Relaxed crystal structures

CrRuP (P-62m), relaxed in PBE:
{"group": "P-62m", "cell": {"a": 6.138, "c": 3.633}, "sites": [["Cr", "3f", 0.4046, 0, 0], ["Ru", "3g", 0.7405, 0, 0.5], ["P", "1a", 0, 0, 0], ["P", "2d", "1/3", "2/3", 0.5]]}

CrRhP (P-62m), relaxed in PBE:
{"group": "P-62m", "cell": {"a": 6.147, "c": 3.672}, "sites": [["Cr", "3f", 0.4022, 0, 0], ["Rh", "3g", 0.7348, 0, 0.5], ["P", "1a", 0, 0, 0], ["P", "2d", "1/3", "2/3", 0.5]]}

Cr3Rh3SiP2 (P-62m), relaxed in PBE:
{"group": "P-62m", "cell": {"a": 6.185, "c": 3.675}, "sites": [["Cr", "3f", 0.4114, 0, 0], ["Rh", "3g", 0.7387, 0, 0.5], ["Si", "1a", 0, 0, 0], ["P", "2d", "1/3", "2/3", 0.5]]}

Cr3Ru3SiP2 (P-62m), relaxed in PBE:
{"group": "P-62m", "cell": {"a": 6.157, "c": 3.664}, "sites": [["Cr", "3f", 0.4082, 0, 0], ["Ru", "3g", 0.7401, 0, 0.5], ["Si", "1a", 0, 0, 0], ["P", "2d", "1/3", "2/3", 0.5]]}

CrIrP (P-62m), relaxed in PBE:
{"group": "P-62m", "cell": {"a": 6.143, "c": 3.743}, "sites": [["Cr", "3f", 0.398, 0, 0], ["Ir", "3g", 0.7319, 0, 0.5], ["P", "1a", 0, 0, 0], ["P", "2d", "1/3", "2/3", 0.5]]}

Cr3Ir3SiP2 (Amm2), relaxed in PBE:
{"group": "Amm2", "cell": {"a": 3.719, "b": 10.838, "c": 6.146}, "sites": [["Cr", "2a", 0, 0, 0], ["Cr", "4d", 0, 0.194, 0.3614], ["Ir", "2b", 0.5, 0, 0.3206], ["Ir", "4e", 0.5, 0.1334, 0.7106], ["Si", "2a", 0, 0, 0.5901], ["P", "4e", 0.5, 0.1665, 0.0792]]}
